Relaxed surfaces of BaRuO3 (R-3m)

Miller indices refer to the conventional cell with roughly a = 5.8 Å, c = 21.6 Å. A slab's termination, or an adsorbate's site, needn't be the most stable one. Unless it was free, the lattice is the bulk crystal's, which may come from another functional.

A (10-11) slab (6 Ba, 18 O and 6 Ru atoms, net moment 1.2 μB), relaxed in RPBE with the first 14 atoms held:
30
Lattice="5.8682 0 0 -2.9341 7.5368 0 0 0 24.6071" pbc="T T F"
O 1.467 0.572 10.376
O 4.401 0.572 10.376
Ru 0 4.34 10.376
Ru 0 1.838 10.953
O 1.354 3.263 11.426
O 4.514 3.263 11.426
O 0 5.944 11.61
Ba 2.934 5.897 11.755
O 0 1.143 12.852
Ba 2.934 1.143 12.852
Ba 0 3.926 13.948
O 2.934 3.88 14.093
O -1.58 6.56 14.278
O 1.58 6.56 14.278
O 2.934 0.235 8.035
Ba 2.934 7.385 8.21
O 0 2.697 9.116
Ba 2.934 2.747 9.178
O -1.386 5.446 9.32
O 1.386 5.446 9.32
Ru 0 6.854 9.75
Ru 0 0.474 14.82
O 1.537 1.616 15.431
O 4.331 1.616 15.431
Ru 2.934 5.465 15.36
Ru 2.934 2.976 15.787
O -1.574 4.38 16.298
O 1.574 4.38 16.298
Ba 0 6.829 16.515
O 2.934 7.039 16.576

A (10-11) slab (6 Ba, 18 O and 6 Ru atoms, net moment 0.2 μB), relaxed in RPBE with the first 17 atoms held:
30
Lattice="5.8682 0 0 -2.9341 7.5368 0 0 0 24.6071" pbc="T T F"
O 2.934 0.235 6.785
Ba 2.934 7.385 6.96
O 0 2.697 7.866
Ba 2.934 2.747 7.928
O -1.386 5.446 8.07
O 1.386 5.446 8.07
Ru 0 6.854 8.5
O 1.467 0.572 9.126
O 4.401 0.572 9.126
Ru 0 4.34 9.126
Ru 0 1.838 9.703
O 1.354 3.263 10.176
O 4.514 3.263 10.176
O 0 5.944 10.36
Ba 2.934 5.897 10.505
O 0 1.143 11.602
Ba 2.934 1.143 11.602
Ba 0 3.87 12.695
O 2.934 3.915 12.735
O -1.56 6.64 13.058
O 1.56 6.64 13.058
Ru 0 0.522 13.581
Ru 2.934 5.509 14.065
O 1.535 1.672 14.15
O 4.334 1.672 14.15
Ru 2.934 3.027 14.464
O -1.572 4.416 14.987
O 1.572 4.416 14.987
Ba 0 6.836 15.263
O 2.934 7.063 15.316

A (10-11) slab (6 Ba, 18 O and 6 Ru atoms, net moment 1.8 μB), relaxed in RPBE with the first 19 atoms held:
30
Lattice="5.8682 0 0 -2.9341 7.5368 0 0 0 24.6071" pbc="T T F"
Ba 0 6.829 6.842
O 2.934 7.039 6.781
O -1.574 4.38 7.059
O 1.574 4.38 7.059
Ru 2.934 2.976 7.57
O 1.537 1.616 7.926
O 4.331 1.616 7.926
Ru 2.934 5.465 7.997
Ru 0 0.474 8.537
O -1.58 6.56 9.08
O 1.58 6.56 9.08
O 2.934 3.88 9.264
Ba 0 3.926 9.409
O 0 1.143 10.505
Ba 2.934 1.143 10.505
Ba 2.934 5.897 11.602
O 0 5.944 11.747
O 1.354 3.263 11.931
O 4.514 3.263 11.931
Ru 0 1.854 12.379
O 1.447 0.532 12.907
O 4.422 0.532 12.907
Ru 0 4.361 13.038
Ru 0 6.863 13.588
O -1.378 5.458 14.08
O 1.378 5.458 14.08
O 0 2.664 14.248
Ba 2.934 2.78 14.168
Ba 2.934 7.434 15.125
O 2.934 0.299 15.271

A (10-11) slab with H added as an adsorbate (6 Ba, 1 H, 18 O and 6 Ru atoms, net moment 2.5 μB), relaxed in RPBE with the first 19 atoms held:
31
Lattice="5.8682 0 0 -2.9341 7.5368 0 0 0 24.6071" pbc="T T F"
Ba 0 6.829 6.842
O 2.934 7.039 6.781
O -1.574 4.38 7.059
O 1.574 4.38 7.059
Ru 2.934 2.976 7.57
O 1.537 1.616 7.926
O 4.331 1.616 7.926
Ru 2.934 5.465 7.997
Ru 0 0.474 8.537
O -1.58 6.56 9.08
O 1.58 6.56 9.08
O 2.934 3.88 9.264
Ba 0 3.926 9.409
O 0 1.143 10.505
Ba 2.934 1.143 10.505
Ba 2.934 5.897 11.602
O 0 5.944 11.747
O 1.354 3.263 11.931
O 4.514 3.263 11.931
Ru 0 1.859 12.399
O 1.479 0.58 12.991
O 4.39 0.579 12.99
Ru 0 4.339 13.045
Ru 0 6.82 13.542
Ba 2.935 2.877 14.117
O -1.393 5.444 14.089
O 1.393 5.444 14.089
O -0.001 2.671 14.284
Ba 2.934 7.458 15.067
O 2.935 0.235 15.56
H 0.001 7 16.15

A (10-14) slab (9 Ba, 27 O and 9 Ru atoms, net moment 6.1 μB), relaxed in r2SCAN:
45
Lattice="5.8009 0 0 0 9.7744 0 0 0 26.76" pbc="T T F"
O 0.027 8.363 7.438
Ru 5.769 6.697 7.921
O 1.244 5.286 8.118
O 4.407 5.299 8.221
Ba 2.856 2.962 9.347
O 5.769 2.843 9.447
Ru 5.719 4.878 9.577
O 2.863 0.16 9.76
O 5.683 6.944 9.891
Ba 5.748 9.713 9.87
Ba 2.818 6.776 10.28
O 1.251 4.518 11.033
O 4.391 4.475 11.09
Ru 5.749 3.021 11.443
Ru 2.849 0.335 11.647
O 1.432 1.724 11.595
O 4.327 1.662 11.64
O 4.203 8.642 11.936
O 1.457 8.671 11.922
Ba 5.725 6.307 12.914
O 2.82 6.323 13.028
Ba 2.857 3.372 13.38
O 5.759 3.372 13.38
Ru 2.823 8.259 13.38
O 2.82 0.42 13.732
Ba 5.725 0.437 13.846
O 1.457 7.847 14.838
O 4.203 7.875 14.824
O 4.327 5.081 15.12
Ru 2.849 6.409 15.113
O 1.432 5.019 15.165
Ru 5.749 3.722 15.317
O 1.251 2.226 15.727
O 4.391 2.268 15.67
Ba 2.818 9.742 16.48
Ba 5.748 6.805 16.89
O 5.683 9.574 16.869
O 2.863 6.583 17
Ru 5.719 1.866 17.183
O 5.769 3.901 17.313
Ba 2.856 3.781 17.413
O 4.407 1.444 18.539
O 1.244 1.457 18.642
Ru 5.769 0.046 18.839
O 0.027 8.155 19.322

A (01-12) slab (9 Ba, 27 O and 9 Ru atoms, net moment 5.9 μB), relaxed in r2SCAN:
45
Lattice="5.8009 0 0 0 7.9104 0 0 0 29.3426" pbc="T T F"
O 1.188 1.104 8.108
O 2.715 3.451 8.247
Ba 0.024 3.671 8.397
Ru 2.618 1.606 9.125
O 1.515 5.437 10.014
O 4.359 5.402 9.973
O 4.276 2.431 10.136
Ru 2.96 4.007 10.101
O 2.951 0.006 10.168
Ba 5.769 7.833 10.222
O 1.551 2.592 10.389
Ru 2.921 6.215 11.173
O 2.992 4.415 12.064
Ba 0.043 4.305 12.208
O 1.47 6.853 12.399
O 4.357 6.867 12.4
O 0.03 1.413 12.744
Ba 2.952 1.576 12.703
Ru 0.029 7.504 13.611
O 1.423 3.344 14.53
O 4.456 3.337 14.534
Ru 0.045 1.873 14.671
O 0.025 5.828 14.671
Ba 2.934 5.828 14.671
O 1.423 0.401 14.813
O 4.456 0.408 14.809
Ru 0.029 4.152 15.731
Ba 2.952 2.169 16.64
O 0.03 2.332 16.598
O 1.47 4.803 16.944
O 4.357 4.789 16.943
Ba 0.043 7.351 17.135
O 2.992 7.24 17.279
Ru 2.921 5.441 18.169
O 1.551 1.153 18.954
Ba 5.769 3.823 19.12
O 4.276 1.314 19.207
O 2.951 3.739 19.174
Ru 2.96 7.649 19.241
O 1.515 6.219 19.328
O 4.359 6.253 19.369
Ru 2.618 2.139 20.218
Ba 0.024 0.074 20.946
O 2.715 0.295 21.096
O 1.188 2.642 21.235

A (10-14) slab (9 Ba, 27 O and 9 Ru atoms, net moment 2.1 μB), relaxed in r2SCAN with the first 18 atoms held:
45
Lattice="5.8009 0 0 0 9.7744 0 0 0 26.4698" pbc="T T F"
O 1.524 1.096 11.263
O 4.277 1.096 11.263
Ru 2.9 9.446 11.553
O 1.45 8.089 11.668
O 4.351 8.089 11.668
Ru 0 6.731 11.783
O 1.377 5.306 12.073
O 4.424 5.306 12.073
Ba 2.9 2.951 13.027
O 0 2.936 13.198
Ba 0 0 13.495
O 2.9 0 13.495
Ru 0 4.887 13.495
O 0 6.838 13.792
Ba 2.9 6.823 13.963
O 1.377 4.468 14.916
O 4.424 4.468 14.916
Ru 0 3.043 15.207
O 1.622 4.876 7.857
O 4.178 4.876 7.857
Ru 2.9 3.42 8.175
Ru 0 5.526 8.217
O 1.551 1.943 8.497
O 4.25 1.943 8.497
Ba 0 9.439 9.382
O 2.9 9.261 9.543
O 0 6.706 9.696
Ru 2.9 1.478 9.793
O 2.9 3.488 10.114
Ba 2.9 6.326 10.079
Ba 0 3.236 10.471
O 1.473 1.704 15.262
O 4.328 1.704 15.262
Ru 2.9 0.32 15.449
O 1.578 8.674 15.741
O 4.223 8.674 15.741
Ba 0 6.406 16.668
O 2.9 6.301 16.772
Ba 2.9 3.552 16.887
O 0 3.274 17.093
O 2.9 0.489 17.386
Ru 2.9 8.114 17.357
Ba 0 0.345 17.539
O 1.441 7.985 18.401
O 4.36 7.985 18.401

A (0001) slab (6 Ba, 18 O and 6 Ru atoms, net moment 2.1 μB), relaxed in r2SCAN with the first 11 atoms held:
30
Lattice="5.7557 0 0 2.8324 5.0105 0 0 0 28.9221" pbc="T T F"
Ru 5.727 3.341 12.567
Ba 2.863 1.671 13.673
O 5.764 1.769 13.839
O 4.376 4.147 13.839
O 7.058 4.118 13.8
Ru 5.72 3.337 15.083
Ba 0.002 0.001 16.159
O 2.879 0.001 16.159
O 1.418 2.506 16.159
O 4.296 2.506 16.159
Ru 2.871 1.675 17.234
Ru 8.586 5.009 8.463
O 5.729 1.783 8.703
O 4.372 4.11 8.703
O 7.044 4.109 8.687
Ba 2.862 1.67 9.392
Ru 5.721 3.338 9.959
O 7.071 2.535 11.278
O 4.389 2.561 11.315
O 5.686 4.908 11.278
Ba 0.002 0.001 11.801
O 1.555 0.907 18.463
O 4.196 0.917 18.459
O 2.863 3.201 18.459
Ba 5.738 3.348 18.685
Ru 2.872 1.676 19.943
Ba 0.007 0.004 20.798
O 2.881 0.075 20.809
O 1.483 2.471 20.809
O 4.252 2.481 20.809

A (11-23) slab (12 Ba, 36 O and 12 Ru atoms, net moment 8.3 μB), relaxed in r2SCAN with the first 24 atoms held:
60
Lattice="7.9104 0 0 2.0825 9.8026 0 0 0 27.2156" pbc="T T F"
O 3.346 1.921 11.498
O 0.399 1.776 11.778
Ba 1.563 6.551 11.861
Ru 1.873 3.07 12.272
O 5.828 3.07 12.272
O 6.869 7.972 12.272
Ba 4.265 9.392 12.683
O 3.346 4.365 12.766
O 8.31 4.22 13.046
Ru 4.16 2.588 13.202
O 9.31 9.102 13.243
O 4.787 0.744 13.608
Ba 5.828 5.645 13.608
O 2.346 2.188 13.973
Ru 7.496 8.702 14.014
O 3.346 7.07 14.17
O 8.31 6.925 14.449
Ba 7.391 1.898 14.533
O 4.787 3.318 14.943
Ru 1.873 8.22 14.943
O 5.828 8.22 14.943
Ba 2.183 4.739 15.354
O 3.346 9.514 15.438
O 8.31 9.369 15.717
O 3.453 8.803 7.962
O 6.761 0.147 8.356
Ba 7.915 5.322 8.574
Ru 9.579 8.345 8.726
O 2.432 6.447 8.899
O 5.453 6.502 8.869
Ba 1.183 1.317 9.285
Ru 3.965 7.698 9.457
O 6.804 3.022 9.609
O 7.968 7.629 9.74
O 5.402 9 10.112
Ba 4.334 4.355 10.202
O 2.504 8.812 10.396
O 1.421 3.932 10.479
Ru 6.227 7.276 10.554
Ba 5.72 0.493 10.922
O 6.88 5.43 10.984
O 4.399 6.824 11.246
Ru 7.497 3.553 11.327
Ru 4.192 7.728 15.918
O 4.866 5.897 16.126
Ba 3.896 0.975 16.222
O 7.347 4.31 16.221
Ru 5.386 4.061 16.74
O 2.33 7.356 16.651
O 1.644 2.048 16.901
Ba 7.241 6.939 17.103
O 6.099 2.227 17.244
O 4.902 8.498 17.489
O 3.634 3.736 17.606
Ba 0.405 0.033 17.895
Ru 7.347 3.605 18.092
Ru 1.95 3.327 18.209
O 6.063 4.927 18.394
O 8.861 4.825 18.689
O 8.293 2.42 19.139

A (11-26) slab (15 Ba, 45 O and 15 Ru atoms, net moment 10 μB), relaxed in r2SCAN with the first 27 atoms held:
75
Lattice="9.8095 0 0 -3.4663 9.4029 0 0 0 26.8513" pbc="T T F"
O 7.684 3.764 11.522
O 5.951 8.465 11.522
O 0.69 4.002 11.831
Ru 6.339 2.396 11.967
Ba -0.901 8.651 11.954
O 4.876 1.038 12.214
O 3.067 5.682 12.392
O 7.702 1.114 12.645
Ru 1.064 5.816 12.645
Ba 5.969 5.816 12.645
O -0.938 5.949 12.897
O 0.718 1.191 13.075
Ba 3.029 2.98 13.335
Ru 5.599 9.235 13.322
O 1.438 7.63 13.458
O 5.987 3.166 13.767
O 4.254 7.867 13.767
O -2.74 8.105 14.077
Ba -0.865 3.352 14.2
Ru 2.909 6.5 14.213
O 1.446 5.141 14.46
O 3.103 0.382 14.637
Ru 1.1 0.516 14.89
Ba 6.005 0.516 14.89
O 4.272 5.218 14.89
O 8.907 0.65 15.143
O 7.097 5.294 15.321
O 6.235 6.83 7.897
O 2.634 6.626 7.958
O 1.248 2.054 8.12
Ru 4.309 7.187 8.219
Ba -0.297 7.108 8.455
O 4.004 2.537 8.649
O 4.905 8.88 8.826
Ru 2.544 1.119 8.889
Ba 6.415 4.19 9.051
O -0.563 4.463 9.272
O -2.04 8.886 9.381
O 0.676 9.322 9.475
Ba 2.391 4.437 9.734
Ru 6.259 7.669 9.678
O 4.686 6.284 9.911
O 6.53 1.631 10.128
Ru 4.518 1.685 10.332
Ba -0.443 1.698 10.351
O -2.234 6.343 10.403
O 2.492 1.768 10.702
O 0.689 6.513 10.791
Ru -0.792 5.119 11.058
O 4.874 3.507 11.199
Ba 3 8.353 11.15
Ru 5.653 3.947 15.512
Ba -0.433 7.158 15.52
O 1.434 2.32 15.704
O 4.312 2.539 15.951
O 2.315 7.397 15.971
O 7.174 2.865 16.339
Ru 2.947 1.207 16.532
Ba 5.563 7.377 16.539
O -2.037 9.289 16.735
O -0.209 4.487 16.967
Ba 2.591 4.616 17.015
O 4.4 0.041 17.247
Ru 7.529 4.638 17.252
O 5.517 4.658 17.355
O 7.1 0.057 17.717
Ba -0.388 1.791 17.651
Ru 2.397 8.021 17.761
O 2.733 2.146 18.14
O -2.187 6.431 18.156
O 3.631 6.821 18.319
Ba 5.475 2.166 18.414
O 0.976 6.699 18.399
Ru -0.517 5.643 18.498
O 8.127 4.04 18.987
